Relaxed surfaces of WSc3Ti4N8 (R-3m)

Miller indices refer to the conventional cell with roughly a = 6.2 Å, c = 15.1 Å. A slab's termination, or an adsorbate's site, needn't be the most stable one. Unless it was free, the lattice is the bulk crystal's, which may come from another functional.

A (01-12) slab (16 N, 6 Sc, 8 Ti and 2 W atoms), relaxed in r2SCAN with the first 16 atoms held:
32
Lattice="6.1094 0 0 0 6.1212 0 0 0 21.4604" pbc="T T F"
N 1.539 1.502 9.614
N 4.571 1.502 9.614
Ti 0 0.012 9.65
Ti 3.055 0.012 9.65
Sc 0 3.072 9.65
W 3.055 3.072 9.65
N 1.539 4.642 9.686
N 4.571 4.642 9.686
Sc 1.527 1.548 11.812
Sc 4.582 1.548 11.812
N 3.055 3.129 11.832
Ti 1.527 4.609 11.812
Ti 4.582 4.609 11.812
N 0 6.088 11.792
N 3.055 6.085 11.774
N 0 3.132 11.85
N 0 3.002 7.449
N 3.055 3.031 7.419
N 0 0.078 7.547
N 3.055 0.098 7.495
Sc 1.537 4.608 7.51
Sc 4.572 4.608 7.51
Ti 1.56 1.573 7.645
Ti 4.55 1.573 7.645
Ti 0 3.074 13.85
Ti 3.055 3.171 13.83
W 0 6.008 13.786
Sc 3.055 0.032 13.993
N 1.463 1.543 14.019
N 4.647 1.543 14.019
N 1.522 4.545 14.027
N 4.587 4.545 14.027

A (01-12) slab (16 N, 6 Sc, 8 Ti and 2 W atoms), relaxed in r2SCAN with the first 16 atoms held:
32
Lattice="6.1094 0 0 0 6.1212 0 0 0 21.4604" pbc="T T F"
Sc 3.055 0.032 6.218
N 1.463 1.543 6.191
N 4.647 1.543 6.191
N 1.522 4.545 6.183
N 4.587 4.545 6.183
Ti 0 3.074 6.36
Ti 3.055 3.171 6.38
W 0 6.008 6.424
Sc 1.527 1.548 8.398
Sc 4.582 1.548 8.398
N 0 3.132 8.36
N 3.055 3.129 8.378
Ti 1.527 4.609 8.398
Ti 4.582 4.609 8.398
N 0 6.088 8.418
N 3.055 6.085 8.436
Ti 3.055 6.105 10.539
Ti 0 0.024 10.556
N 1.509 1.469 10.58
N 4.601 1.469 10.58
Sc 0 3.092 10.553
N 1.572 4.599 10.581
N 4.537 4.599 10.581
W 3.055 2.95 10.722
Ti 1.574 1.569 12.573
Ti 4.536 1.569 12.573
N 0 0.054 12.661
N 3.055 0.08 12.72
Sc 1.535 4.597 12.737
Sc 4.574 4.597 12.737
N 0 2.986 12.763
N 3.055 3.022 12.908

A (01-12) slab with CO added as an adsorbate (1 C, 16 N, 1 O, 6 Sc, 8 Ti and 2 W atoms), relaxed in r2SCAN with the first 16 atoms held:
34
Lattice="6.1094 0 0 0 6.1212 0 0 0 21.4604" pbc="T T F"
N 3.055 0.098 6.245
N 0 3.002 6.199
N 3.055 3.031 6.169
N 0 0.078 6.297
Sc 1.537 4.608 6.26
Sc 4.572 4.608 6.26
Ti 1.56 1.573 6.395
Ti 4.55 1.573 6.395
Ti 0 0.012 8.4
Ti 3.055 0.012 8.4
N 1.539 1.502 8.364
N 4.571 1.502 8.364
Sc 0 3.072 8.4
W 3.055 3.072 8.4
N 1.539 4.642 8.436
N 4.571 4.642 8.436
N 0 6.102 10.495
Sc 1.531 1.534 10.569
Sc 4.578 1.534 10.569
N 3.055 3.166 10.609
Ti 1.505 4.668 10.63
Ti 4.604 4.668 10.632
N 3.055 6.102 10.625
N 0 3.139 10.655
Ti 0 3.077 12.632
Ti 3.055 3.123 12.586
N 1.547 4.548 12.715
N 4.561 4.547 12.715
Sc 3.054 0.053 12.827
N 1.523 1.644 12.752
N 4.585 1.644 12.752
W 6.108 6.099 12.774
C 6.1 6.047 14.734
O 6.091 5.978 15.894

A (01-12) slab (16 N, 6 Sc, 8 Ti and 2 W atoms), relaxed in r2SCAN with the first 16 atoms held:
32
Lattice="6.1094 0 0 0 6.1212 0 0 0 21.4604" pbc="T T F"
N 3.055 0.098 6.245
N 0 3.002 6.199
N 3.055 3.031 6.169
N 0 0.078 6.297
Sc 1.537 4.608 6.26
Sc 4.572 4.608 6.26
Ti 1.56 1.573 6.395
Ti 4.55 1.573 6.395
Ti 0 0.012 8.4
Ti 3.055 0.012 8.4
N 1.539 1.502 8.364
N 4.571 1.502 8.364
Sc 0 3.072 8.4
W 3.055 3.072 8.4
N 1.539 4.642 8.436
N 4.571 4.642 8.436
N 0 0.021 10.485
Sc 1.548 1.557 10.539
Sc 4.561 1.557 10.539
N 0 3.127 10.635
N 3.055 3.177 10.627
N 3.055 6.102 10.602
Ti 1.492 4.67 10.652
Ti 4.617 4.67 10.652
W 0 6.001 12.522
Ti 0 3.051 12.615
Ti 3.054 3.188 12.599
Sc 3.055 0.063 12.781
N 1.468 1.569 12.765
N 4.641 1.569 12.766
N 1.523 4.553 12.815
N 4.586 4.553 12.815
